Relaxed crystal structures

SrZnOTe (P63mc), relaxed in r2SCAN+rVV10:
{"group": "P6_3mc", "cell": {"a": 4.172, "c": 12.272}, "sites": [["Sr", "2b", "1/3", "2/3", 0], ["Zn", "2a", 0, 0, 0.1999], ["O", "2a", 0, 0, 0.0457], ["Te", "2b", "1/3", "2/3", 0.2892]]}
